Relaxed crystal structures

CsCo2F7 (P4/mmm), relaxed in r2SCAN+U:
{"group": "P4/mmm", "cell": {"a": 3.888, "c": 10.11}, "sites": [["Cs", "1d", 0.5, 0.5, 0.5], ["Co", "2g", 0, 0, 0.1859], ["F", "1a", 0, 0, 0], ["F", "2g", 0, 0, 0.3665], ["F", "4i", 0, 0.5, 0.1884]]}
